Relaxed point defects in Cd4Te6Cl6O13 (P-1)

Each is one defect in a periodic cell, named by the atoms that it adds and removes. Nearby atoms may have rearranged, and its site needn't be the most stable one. Unless it was free, the lattice is the bulk crystal's, which may come from another functional.

One interstitial Ni atom (Cd16Cl24NiO52Te24, charge -1, atomic moments summing to 0.9 μB), loosely relaxed in r2SCAN+rVV10:
117
Lattice="-7.8718 -9.8497 -0.0173 -7.9127 9.8877 0.0125 -3.7975 -3.5184 -12.9636" pbc="T T T"
O -10.683 0.368 -12.665
O -7.249 0.43 -12.564
Cd -10.794 -11.945 -12.52
O -10.732 -8.842 -12.467
Cd -10.755 -1.964 -12.471
Cd -14.722 -1.891 -12.507
Cd -6.943 -1.923 -12.494
O -14.771 0.485 -12.473
O -10.622 -4.209 -12.164
O -10.89 5.361 -12.176
O -14.799 -4.183 -12.123
O -6.808 -4.21 -12.091
Te -12.702 -8.129 -11.703
O -11.992 -6.382 -11.724
Te -12.376 1.33 -11.707
O -14.484 -7.112 -11.484
Te -8.367 1.93 -11.498
O -16.685 -1.386 -11.448
O -5.014 -1.309 -11.41
O -10.886 2.568 -11.437
Te -8.139 -7.96 -11.334
O -9.1 -6.147 -11.269
O -8.859 -1.491 -11.277
O -12.757 -1.415 -11.277
O -8.866 3.88 -11.152
O -12.959 3.946 -11.027
Te -10.851 4.372 -10.597
Te -10.532 -5.07 -10.511
Te -6.546 -4.578 -10.268
Te -14.944 -4.527 -10.28
O -10.834 -11.998 -10.188
O -12.868 -4.035 -10.109
Ni -13.887 2.481 -10.107
O -16.871 -3.816 -9.963
O -8.847 -4.033 -9.909
O -4.776 -3.776 -9.914
O -14.807 -2.562 -9.922
O -10.822 -2.637 -9.943
O -6.87 -2.59 -9.884
Te -16.868 -1.905 -9.674
Te -12.701 -2.192 -9.572
Te -4.829 -1.841 -9.637
Te -8.916 -2.12 -9.534
Cl -10.742 -9.083 -9.327
Cl -6.932 0.387 -9.185
Cl -10.793 0.349 -9.141
Cl -14.514 0.484 -9.042
Cl -12.841 -6.623 -8.017
Cl -8.681 -6.664 -7.89
Cl -12.813 3.174 -7.933
Cl -8.896 3.155 -7.938
Cd -10.85 -8.271 -6.989
Cd -6.881 1.526 -6.952
Cl -10.836 6.369 -6.969
Cl -14.796 -3.492 -6.933
Cl -10.81 -3.515 -6.885
Cd -10.762 1.48 -6.898
Cl -6.849 -3.497 -6.844
Cd -14.808 1.534 -6.692
Cl -8.902 -9.803 -6.084
Cd -12.819 -4.948 -6.055
Cd -8.837 -4.931 -5.996
Cd -4.864 -4.903 -5.982
Cl -4.901 0.095 -6.043
Cd -8.881 4.932 -6.022
Cl -12.766 0.147 -5.918
Cl -8.827 0.084 -5.908
Cl -10.852 -6.632 -5.013
Cl -6.884 3.248 -5.043
Cl -10.872 3.26 -4.995
Cl -6.788 -6.572 -4.862
Cl -12.844 -3.789 -3.807
Cl -4.862 -3.806 -3.7
Cl -8.91 5.942 -3.704
Cl -8.91 -4.05 -3.649
Te -14.906 -1.454 -3.426
Te -2.851 -1.453 -3.422
Te -10.735 -1.536 -3.293
Te -7.001 -1.508 -3.307
O -4.899 -0.882 -3.084
O -0.979 -0.934 -3.057
O -12.82 -0.913 -3.046
O -14.78 0.49 -3.033
O -2.937 0.483 -2.964
O -6.916 0.427 -2.932
O -8.863 -1.121 -2.799
O -10.842 0.377 -2.813
Te -5.002 1.062 -2.774
Te -12.851 1.029 -2.706
Te -8.981 -8.319 -2.457
Te -9.056 1.676 -2.472
O -7.663 3.025 -2.023
O -5.072 3.575 -1.778
O -14.837 -2.099 -1.694
O -2.937 -2.062 -1.675
O -10.522 2.684 -1.673
O -10.416 -7.166 -1.643
O -10.88 -2.161 -1.555
O -6.814 -2.159 -1.581
O -7.476 -7.111 -1.482
O -5.033 -6.138 -1.459
Te -6.691 4.581 -1.492
Te -11.133 -5.333 -1.431
Te -6.829 -5.315 -1.368
Te -11.197 4.655 -1.301
O -12.964 0.734 -0.87
O -4.982 0.801 -0.922
O -1.023 0.641 -0.821
O -8.828 0.86 -0.8
O -9.183 -4.658 -0.632
Cd -12.877 -1.587 -0.456
O -12.771 -3.973 -0.408
Cd -4.887 -1.548 -0.418
Cd -8.903 -1.446 -0.394
O -8.938 5.607 -0.428
Cd -8.966 8.158 -0.439
O -4.337 -3.847 -0.256

One interstitial Ni atom (Cd16Cl24NiO52Te24, charge +1, atomic moments summing to 1 μB), loosely relaxed in r2SCAN+rVV10:
117
Lattice="-7.8718 -9.8497 -0.0173 -7.9127 9.8877 0.0125 -3.7975 -3.5184 -12.9636" pbc="T T T"
O -15.01 0.454 -12.56
Cd -10.744 -11.803 -12.469
O -10.331 -8.921 -12.458
Cd -10.779 -1.953 -12.473
Cd -14.735 -1.948 -12.519
Cd -6.854 -1.945 -12.516
O -7.091 0.45 -12.539
O -10.432 0.963 -12.467
O -10.664 -4.257 -12.194
O -10.727 5.637 -12.155
O -14.73 -4.289 -12.095
O -6.819 -4.301 -12.086
Te -12.97 -8.076 -11.613
Te -8.465 -8.126 -11.614
O -12.095 -6.356 -11.564
Te -8.52 1.718 -11.565
Te -12.925 1.774 -11.609
O -12.109 3.509 -11.574
O -9.237 3.611 -11.35
O -6.689 -7.178 -11.313
O -14.62 -7.123 -11.315
O -9.188 -6.266 -11.332
O -16.673 -1.439 -11.326
O -12.806 -1.373 -11.32
O -8.832 -1.417 -11.334
O -4.942 -1.359 -11.339
Te -10.637 -5.168 -10.579
Te -10.651 4.684 -10.562
Te -14.727 -4.587 -10.255
Te -6.809 -4.58 -10.241
O -10.805 -12.191 -10.063
O -16.784 -4.01 -10.076
O -12.777 -3.994 -10.107
O -4.877 -3.949 -10.066
O -10.81 -2.516 -10.056
O -8.855 -3.995 -10.022
O -14.775 -2.648 -9.891
O -6.895 -2.635 -9.913
Te -16.834 -2.054 -9.57
Te -12.665 -2.092 -9.609
Te -8.947 -2.05 -9.593
Te -4.822 -2.037 -9.609
Cl -10.918 -9.118 -9.279
Cl -10.803 0.5 -9.259
Cl -6.845 0.31 -9.15
Cl -14.484 0.383 -9.087
Ni -8.762 -9.407 -8.952
Cl -12.839 -6.597 -7.971
Cl -12.759 3.255 -7.97
Cl -8.745 -6.637 -7.934
Cl -8.804 3.184 -7.947
Cl -10.793 -3.538 -6.963
Cd -10.754 1.528 -6.959
Cl -10.761 6.354 -6.968
Cd -10.926 -8.139 -6.886
Cl -14.77 -3.496 -6.909
Cl -6.81 -3.548 -6.941
Cd -6.894 1.529 -6.923
Cd -14.612 1.72 -6.827
Cl -8.848 -9.769 -6.531
Cd -12.805 -4.896 -5.989
Cd -8.806 -4.872 -5.988
Cd -4.803 -4.921 -6
Cl -8.835 0.096 -5.976
Cl -4.865 0.14 -6.016
Cl -12.756 0.169 -5.974
Cd -8.838 4.894 -5.966
Cl -10.822 3.25 -4.991
Cl -6.819 -6.567 -4.886
Cl -10.775 -6.546 -4.944
Cl -6.83 3.239 -4.932
Cl -4.846 -3.767 -3.762
Cl -8.803 -3.949 -3.66
Cl -12.745 -3.758 -3.748
Cl -8.839 5.912 -3.661
Te -10.627 -1.467 -3.377
Te -6.895 -1.458 -3.361
Te -2.744 -1.461 -3.412
Te -14.779 -1.43 -3.4
O -4.799 -0.87 -3.053
O -8.779 8.94 -3.089
O -12.687 -0.864 -3.044
O -2.824 0.49 -2.994
O -8.759 -0.995 -2.932
O -14.678 0.496 -2.947
O -10.709 0.474 -2.938
O -6.799 0.462 -2.88
Te -12.757 1.086 -2.733
Te -4.874 1.076 -2.728
Te -8.932 -8.208 -2.422
Te -8.945 1.615 -2.41
O -10.374 -7.137 -1.651
O -14.718 -2.083 -1.657
O -2.813 -2.051 -1.654
O -12.881 3.647 -1.701
O -4.992 3.625 -1.67
O -10.748 -2.085 -1.631
O -6.776 -2.143 -1.636
O -10.385 2.714 -1.635
O -7.481 -7.011 -1.396
Te -6.621 -5.293 -1.393
Te -11.096 -5.237 -1.438
O -7.491 2.833 -1.409
Te -11.087 4.602 -1.449
Te -6.667 4.564 -1.398
O -12.774 0.794 -0.888
O -4.85 0.778 -0.883
O -8.893 0.723 -0.779
O -1 0.708 -0.805
O -9.162 -4.453 -0.533
O -12.5 -3.949 -0.454
O -4.579 -3.947 -0.474
Cd -12.744 -1.554 -0.48
Cd -8.797 -1.576 -0.508
Cd -4.825 -1.57 -0.475
O -9.183 5.377 -0.532
Cd -8.815 8.327 -0.499

One interstitial Ni atom (Cd16Cl24NiO52Te24, charge +3, atomic moments summing to 1 μB), loosely relaxed in r2SCAN+rVV10:
117
Lattice="-7.8718 -9.8497 -0.0173 -7.9127 9.8877 0.0125 -3.7975 -3.5184 -12.9636" pbc="T T T"
O -15.147 0.382 -12.617
Cd -10.839 -11.871 -12.535
O -10.197 -8.965 -12.482
Cd -14.612 -1.974 -12.542
Cd -10.746 -1.964 -12.507
Cd -6.847 -1.935 -12.547
O -7.039 0.48 -12.525
O -10.541 1.016 -12.464
O -10.689 -4.258 -12.213
O -6.779 -4.306 -12.124
O -14.782 -4.239 -12.083
O -10.732 5.623 -12.147
Te -8.409 -8.088 -11.738
Te -12.997 -8.101 -11.623
O -12.092 -6.371 -11.565
Te -12.845 1.719 -11.648
Te -8.515 1.751 -11.558
O -12.09 3.48 -11.612
O -6.641 -7.225 -11.378
O -9.185 -6.257 -11.447
O -8.814 -1.425 -11.357
O -4.89 -1.362 -11.369
O -14.626 -7.099 -11.34
O -12.809 -1.347 -11.301
O -9.212 3.634 -11.316
Te -10.642 -5.213 -10.631
Te -10.695 4.651 -10.563
Te -6.783 -4.575 -10.276
O -16.545 -0.7 -10.328
Te -14.743 -4.555 -10.25
O -10.689 -12.077 -10.112
O -16.841 -3.961 -10.064
O -12.817 -3.962 -10.115
O -8.809 -4.006 -10.067
O -4.802 -3.945 -10.103
O -10.797 -2.516 -10.07
O -6.833 -2.635 -9.95
O -14.884 -2.62 -9.875
Te -12.622 -2.073 -9.6
Te -8.913 -2.066 -9.618
Te -4.763 -2.04 -9.642
Ni -8.63 -9.06 -9.291
Cl -10.832 -8.993 -9.344
Te -16.857 -2.211 -9.186
Cl -6.828 0.293 -9.197
Cl -10.829 0.461 -9.229
Cl -14.402 0.48 -8.996
Cl -8.558 -7.023 -8.313
Cl -12.84 -6.656 -7.958
Cl -12.737 3.188 -7.884
Cl -8.821 3.183 -7.943
Cl -10.777 -3.672 -7.064
Cl -6.898 -3.735 -7.061
Cd -6.93 1.519 -6.96
Cl -10.813 6.284 -6.992
Cd -10.998 -8.298 -6.851
Cl -14.772 -3.549 -6.917
Cd -10.745 1.522 -6.925
Cd -14.541 1.587 -6.639
Cl -8.849 -9.793 -6.532
Cl -4.951 0.011 -6.075
Cd -4.841 -4.981 -5.974
Cd -12.808 -4.94 -5.983
Cl -8.834 0.073 -5.983
Cd -8.844 -4.857 -5.918
Cd -8.849 4.848 -5.928
Cl -12.682 0.082 -5.834
Cl -10.678 -6.585 -5.042
Cl -6.93 -6.56 -4.879
Cl -10.811 3.239 -4.922
Cl -6.835 3.221 -4.93
Cl -12.738 -3.76 -3.758
Cl -4.873 -3.725 -3.819
Cl -8.841 6.026 -3.701
Cl -8.836 -3.909 -3.616
Te -2.756 -1.427 -3.484
Te -6.914 -1.443 -3.395
Te -10.667 -1.456 -3.299
Te -14.798 -1.387 -3.343
O -16.67 -0.784 -3.214
O -4.818 -0.839 -3.097
O -2.858 0.531 -3.047
O -8.782 -0.96 -2.947
O -6.824 0.475 -2.887
O -12.721 -0.854 -2.803
O -14.696 0.534 -2.814
O -10.738 0.47 -2.798
Te -4.907 1.101 -2.744
Te -12.781 1.124 -2.585
Te -8.977 -8.248 -2.481
Te -8.938 1.579 -2.424
O -12.902 3.678 -1.84
O -10.408 -7.131 -1.693
O -6.775 -2.133 -1.674
O -2.811 -2.021 -1.731
O -14.834 -2.088 -1.623
O -10.722 -2.115 -1.566
O -10.38 2.696 -1.621
O -5.003 3.623 -1.61
Te -11.092 4.567 -1.515
O -7.492 -7.005 -1.4
Te -11.104 -5.255 -1.449
Te -6.646 -5.301 -1.424
O -7.487 2.827 -1.431
Te -6.694 4.571 -1.405
O -4.862 0.782 -0.902
O -8.857 0.722 -0.769
O -1.07 0.706 -0.837
O -12.83 0.937 -0.704
O -4.511 -3.91 -0.568
O -9.211 5.297 -0.563
O -9.096 -4.486 -0.536
Cd -8.757 -1.598 -0.531
Cd -4.815 -1.545 -0.549
Cd -8.898 8.327 -0.481
O -12.544 -3.957 -0.448
Cd -12.778 -1.571 -0.449
